Relaxed structures from a DFT study of the aqueous equilibrium [Ce(H2PO4)(H2O)7]²⁺ + H2O ⇌ [Ce(HPO4)(H2O)8]⁺ + H⁺; ligand, in any protonation state: phosphate

They can include metastable forms and fragments. Learned potentials proposed many of the starting structures.

A dissolved species (1 Ce, 18 H, 12 O and 1 P atoms, charge +2, doublet), relaxed in B3LYP-D4 in a continuum of water:
32
pbc="F F F"
Ce -0.301 0.469 -0.381
O 1.661 -1.337 0.175
P 2.173 -1.679 1.688
O 3.392 -2.524 1.645
O 0.926 -2.508 2.307
O 2.16 -0.344 2.373
O -0.556 -1.443 -2.099
O 1.424 0.854 -2.273
O -1.347 -1.569 0.869
O -0.317 0.859 2.208
O -0.608 3.02 -0.167
O 1.945 1.594 0.438
O -2.798 0.831 0.201
O -1.515 1.424 -2.46
H 1.698 -2.085 -0.444
H 1.018 -3.473 2.223
H -1.171 -1.29 -2.834
H -0.739 -2.343 -1.788
H 1.555 0.112 -2.885
H 2.293 1.025 -1.877
H -0.663 -2.004 1.42
H -1.721 -2.271 0.315
H -1.022 0.369 2.658
H 0.527 0.425 2.482
H -0.641 3.36 0.741
H -1.404 3.367 -0.602
H 1.83 2.483 0.805
H 2.203 1.019 1.198
H -3.255 0.021 0.48
H -3.373 1.24 -0.464
H -1 1.369 -3.281
H -2.377 1.031 -2.67

A dissolved species (1 Ce, 16 H, 11 O and 1 P atoms, charge +2, doublet), relaxed in B3LYP-D4 in a continuum of water:
29
pbc="F F F"
Ce -0.467 -0.525 0.277
O 1.912 0.901 -0.185
P 1.994 2.517 0.008
O 1.799 2.726 1.476
O 3.512 2.902 -0.328
O 1.058 3.153 -0.976
O -1.119 1.569 -0.975
O 0.771 -1.014 -1.94
O 1.582 -1.865 1.035
O -2.243 -1.356 -1.381
O 0.037 0.883 2.297
O -2.727 -0.003 1.362
O -1.313 -2.728 1.253
H 1.993 0.592 -1.107
H 3.699 2.999 -1.278
H -1.495 1.445 -1.86
H -0.371 2.221 -1.07
H 0.298 -0.852 -2.773
H 1.188 -1.885 -2.04
H 1.679 -2.783 0.736
H 2.423 -1.429 0.819
H -3.107 -1.602 -1.012
H -1.987 -2.095 -1.956
H -0.731 1.301 2.716
H 0.682 1.617 2.09
H -3.325 -0.752 1.52
H -3.268 0.672 0.92
H -1.798 -3.314 0.65
H -0.679 -3.297 1.718

A dissolved species (1 Ce, 14 H, 10 O and 1 P atoms, charge +2, doublet), relaxed in B3LYP-D4 in a continuum of water:
26
pbc="F F F"
Ce -0.593 0.417 0.258
O 0.466 -1.665 0.532
P 1.591 -2.536 0.03
O 2.265 -3.473 0.963
O 0.968 -3.305 -1.235
O 2.649 -1.487 -0.601
O -2.435 -1.134 -0.601
O 1.817 1.133 -0.186
O -0.351 0.533 -2.272
O -0.693 2.972 0.055
O 0.182 0.698 2.68
O -2.684 1.046 1.602
H 0.162 1.595 3.052
H -3.508 1.187 1.108
H -0.084 3.404 -0.565
H -2.128 -1.89 -1.128
H 2.265 1.597 0.539
H -1.153 0.477 -2.816
H 3.532 -1.853 -0.782
H -2.62 1.794 2.217
H -3.181 -0.758 -1.094
H -1.554 3.398 -0.085
H 0.188 1.237 -2.667
H 2.318 0.299 -0.325
H 1.068 0.356 2.882
H 1.512 -4.043 -1.56

A dissolved species (1 Ce, 18 H, 12 O and 1 P atoms, charge +2, doublet), relaxed in B3LYP-D4 in a continuum of water:
32
pbc="F F F"
Ce -0.503 0.353 0.103
O 0.876 -1.882 0.754
P 2.46 -2.12 0.436
O 2.96 -3.315 1.159
O 2.462 -2.377 -1.164
O 3.064 -0.762 0.636
O 1.218 0.736 2.053
O 0.103 -1.022 -2.038
O -1.346 -0.514 2.402
O -1.513 1.539 -1.966
O -2.9 1.235 0.631
O 1.784 1.177 -0.828
O -0.366 2.876 0.626
O -2.168 -1.568 -0.363
H 0.335 -2.689 0.789
H 2.401 -3.316 -1.408
H 2.023 0.265 1.733
H 1.477 1.665 2.146
H 0.272 -0.477 -2.822
H 0.936 -1.516 -1.884
H -0.757 -0.179 3.097
H -2.245 -0.28 2.681
H -1.221 2.448 -2.138
H -1.487 1.089 -2.825
H -2.976 1.81 1.409
H -3.246 1.76 -0.109
H 2.407 0.524 -0.425
H 1.87 1.06 -1.787
H -1.132 3.409 0.36
H 0.408 3.33 0.255
H -3.11 -1.374 -0.236
H -2.085 -1.883 -1.278

A dissolved species (1 Ce, 14 H, 10 O and 1 P atoms, charge +2, doublet), relaxed in B3LYP-D4 in a continuum of water:
26
pbc="F F F"
Ce -0.038 0.189 -0.35
O -0.42 -1.883 1.119
P -0.183 -1.194 2.443
O 0.942 -1.895 3.321
O -1.375 -1.405 3.473
O 0.114 0.267 2.176
O 2.334 -0.794 -0.218
O -2.489 -0.487 -0.655
O -1.502 2.261 -0.005
O 0.128 -1.674 -2.109
O 1.526 2.172 0.217
O 0.467 1.38 -2.574
H 1.828 -1.882 2.918
H -2.236 -1.077 3.158
H 2.375 -1.746 -0.029
H 2.92 -0.378 0.434
H -2.67 -1.44 -0.639
H -2.984 -0.137 -1.412
H -1.102 3.12 -0.214
H -2.385 2.277 -0.408
H -0.673 -1.856 -2.625
H 0.846 -1.6 -2.758
H 1.891 2.153 1.117
H 2.292 2.291 -0.367
H 0.082 1 -3.379
H 0.314 2.336 -2.636

A dissolved species (1 Ce, 16 H, 11 O and 1 P atoms, charge +2, doublet), relaxed in B3LYP-D4 in a continuum of water:
29
pbc="F F F"
Ce -0.296 -0.339 0.297
O 1.584 1.485 -0.239
P 2.237 1.667 -1.74
O 1.024 2.316 -2.562
O 3.351 2.652 -1.714
O 2.495 0.254 -2.176
O -0.589 -2.789 0.993
O 1.835 -1.571 -0.36
O -0.811 -1.577 -1.892
O -1.304 1.311 -1.491
O -2.725 -0.643 0.973
O -0.927 1.831 1.529
O 0.879 -0.408 2.548
H 1.423 2.327 0.221
H 0.145 1.925 -2.326
H -0.839 -2.947 1.918
H 0.2 -3.335 0.843
H 2.212 -0.969 -1.064
H 2.511 -1.632 0.332
H -1.671 -1.412 -2.311
H -0.727 -2.543 -1.843
H -1.963 0.934 -2.097
H -1.742 2.07 -1.07
H -3.131 0.017 1.558
H -3.013 -1.507 1.31
H -1.642 1.78 2.184
H -0.199 2.29 1.979
H 0.506 0.074 3.303
H 1.179 -1.262 2.898

A dissolved species (1 Ce, 12 H, 9 O and 1 P atoms, charge +2, doublet), relaxed in B3LYP-D4 in a continuum of water:
23
pbc="F F F"
Ce 0.372 0.62 0.875
O 1.934 -0.114 -0.729
P 1.906 -0.945 -2.003
O 1.093 -2.289 -1.721
O 3.186 -1.288 -2.667
O 0.943 -0.068 -2.967
O -1.926 0.719 1.939
O 0.314 3.06 1.499
O -0.891 -1.489 0.018
O -0.698 1.385 -1.257
O 0.901 -1.134 2.61
H 0.121 3.325 2.414
H -1.119 -2.134 0.708
H 1.403 -1.916 2.327
H -2.623 0.131 1.606
H -0.294 0.925 -2.027
H 0.788 -0.446 -3.85
H -2.346 1.584 2.068
H -1.66 1.31 -1.361
H 0.179 -1.473 3.164
H -0.18 3.678 0.935
H -1.72 -1.303 -0.455
H 0.316 -2.138 -1.126

A dissolved species (1 Ce, 18 H, 12 O and 1 P atoms, charge +2, doublet), relaxed in B3LYP-D4 in a continuum of water:
32
pbc="F F F"
Ce 0.124 -0.421 0.434
O -1.893 0.373 -0.641
P -2.284 1.499 -1.571
O -1.515 2.831 -1.139
O -1.592 1.06 -2.973
O -3.721 1.825 -1.753
O 0.648 -0.387 -2.143
O 0.966 1.995 -0.362
O 2.578 -1.347 0.008
O -2.002 -1.458 1.524
O -0.388 -2.655 -0.773
O 0.623 -2.268 2.209
O 1.871 0.435 2.215
O -0.876 1.384 2.037
H 0.073 -2.684 -1.627
H 1.508 -0.025 -2.405
H -2.762 -0.962 1.178
H 1.393 2.536 0.322
H -0.291 2.103 2.324
H 3.041 -0.889 -0.712
H 2.743 0.095 1.957
H 0.23 -3.135 2.022
H -0.581 2.65 -0.856
H 1.567 -2.442 2.351
H 1.584 1.987 -1.112
H 2.576 -2.282 -0.254
H -1.623 1.826 1.601
H -0.025 0.147 -2.616
H 1.987 1.394 2.305
H -2.059 -1.377 2.489
H -0.18 -3.492 -0.33
H -1.721 1.684 -3.707

A dissolved species (1 Ce, 16 H, 11 O and 1 P atoms, charge +2, doublet), relaxed in B3LYP-D4 in a continuum of water:
29
pbc="F F F"
Ce 0.182 0.508 -0.191
O -0.394 -1.591 -1.176
P -0.833 -2.961 -0.702
O 0.35 -3.386 0.325
O -2.132 -2.791 0.211
O -1.083 -4.032 -1.699
O 0.137 1.925 1.986
O 1.122 -1.052 1.624
O 0.356 0.889 -2.747
O 2.572 -0.189 -0.868
O -1.819 2.007 -0.781
O -1.903 -0.28 1.263
O 1.446 2.739 -0.623
H -1.749 -0.268 2.222
H 0.936 -1.973 1.335
H 3.248 -0.216 -0.172
H -0.21 1.482 2.777
H -0.267 0.378 -3.288
H -1.668 2.698 -1.446
H 1.203 3.483 -0.049
H -2.705 0.251 1.124
H 0.258 -4.275 0.707
H 0.274 1.806 -3.056
H -2.261 2.452 -0.04
H 2.413 2.681 -0.57
H 0.986 2.307 2.259
H 2.978 0.289 -1.608
H 0.705 -0.961 2.495
H -2.139 -1.92 0.687

A dissolved species (1 Ce, 18 H, 12 O and 1 P atoms, charge +2, doublet), relaxed in B3LYP-D4 in a continuum of water:
32
pbc="F F F"
Ce 0.108 -0.421 0.467
O -1.876 0.383 -0.673
P -2.233 1.48 -1.65
O -1.434 2.809 -1.265
O -1.543 0.969 -3.029
O -3.66 1.834 -1.861
O 0.687 -0.392 -2.108
O 0.98 1.986 -0.29
O 2.573 -1.225 0.025
O -1.987 -1.477 1.596
O -0.443 -2.62 -0.799
O 0.705 -2.413 2.065
O 1.718 0.403 2.361
O -0.97 1.415 2.007
H 0.013 -2.599 -1.656
H 1.539 0.012 -2.332
H -2.79 -1.035 1.275
H 1.327 2.551 0.421
H -0.383 2.111 2.342
H 3.173 -0.524 -0.277
H 1.91 1.354 2.392
H 0.13 -3.19 1.986
H -0.52 2.618 -0.93
H 1.606 -2.746 1.926
H 1.674 1.966 -0.969
H 2.637 -1.917 -0.654
H -1.661 1.885 1.512
H 0.011 0.11 -2.612
H 2.586 -0.03 2.346
H -2.024 -1.4 2.562
H -0.201 -3.465 -0.389
H -1.65 1.567 -3.789

A dissolved species (1 Ce, 16 H, 11 O and 1 P atoms, charge +2, doublet), relaxed in B3LYP-D4 in a continuum of water:
29
pbc="F F F"
Ce 0.341 -0.313 -0.484
O -0.226 0.572 1.707
P -1.099 1.721 2.148
O -0.874 3.046 1.499
O -2.598 1.181 1.882
O -0.995 1.941 3.726
O -0.844 -2.361 0.576
O -2.191 0.033 -0.728
O 1.021 -2.486 -1.747
O 0.035 0.037 -3.015
O 2.708 0.339 -1.304
O 0.24 2.243 -0.886
O 2.137 -1.286 1.125
H 2.831 0.393 -2.265
H -0.308 -2.863 1.211
H -2.454 0.644 -1.434
H -0.115 2.688 -0.076
H -0.472 0.815 -3.295
H 2.524 -2.135 0.86
H 0.998 -3.306 -1.228
H -3.298 1.841 2.029
H 3.444 -0.203 -0.979
H -2.56 0.409 0.096
H -1.106 1.136 4.261
H 1.82 -1.422 2.033
H 1.892 -2.476 -2.173
H -0.306 -0.702 -3.544
H 1.11 2.639 -1.05
H -1.654 -2.127 1.058

A dissolved species (1 Ce, 18 H, 12 O and 1 P atoms, charge +2, doublet), relaxed in B3LYP-D4 in a continuum of water:
32
pbc="F F F"
Ce -0.407 0.295 -0.511
O 0.534 -1.328 1.2
P 1.695 -1.219 2.158
O 2.233 0.171 2.344
O 2.92 -2.135 1.705
O 1.308 -1.906 3.553
O -0.319 2.826 -1.145
O 0.438 -1.95 -1.533
O -2.194 -0.114 -2.351
O -2.626 1.503 0.13
O 2.073 1.036 -0.287
O -2.084 -1.514 0.385
O -0.129 1.566 1.757
O 0.6 0.635 -2.912
H 0.732 1.265 2.125
H 0.571 -2.528 -0.763
H -0.968 3.357 -0.657
H -3.419 1.162 -0.314
H -1.542 -1.897 1.096
H 1.006 1.503 -3.063
H 2.698 0.567 -0.861
H -1.788 -0.214 -3.228
H 0.472 -1.589 3.937
H -2.833 1.482 1.078
H -0.055 2.527 1.661
H -2.739 -0.908 -2.227
H 2.345 0.822 0.637
H -2.877 -1.165 0.82
H 0.537 3.255 -0.985
H -0.158 -2.433 -2.127
H 1.289 -0.012 -3.133
H 2.689 -3.06 1.51

A dissolved species (1 Ce, 14 H, 10 O and 1 P atoms, charge +2, doublet), relaxed in B3LYP-D4 in a continuum of water:
26
pbc="F F F"
Ce 0.776 -0.106 -0.165
O -0.688 1.758 -0.365
P -2.143 2.091 -0.14
O -2.637 3.469 -0.371
O -2.422 1.61 1.376
O -2.928 1.019 -1.057
O -1.279 -1.246 -1.213
O 2.203 0.426 1.878
O 2.615 1.465 -0.991
O -0.675 -0.512 1.888
O 1.551 -1.022 -2.424
O 1.437 -2.481 0.539
H 3.175 1.184 -1.733
H -1.416 0.132 1.885
H 2.002 -0.029 2.712
H -1.608 -2.045 -0.774
H 1.293 -2.735 1.465
H 1.066 -1.781 -2.786
H -3.295 1.848 1.734
H 3.169 0.406 1.79
H 1.091 -3.218 0.01
H 3.221 1.847 -0.335
H -2.025 -0.609 -1.204
H 2.491 -1.233 -2.541
H -1.086 -1.389 1.947
H -3.889 1.152 -1.124
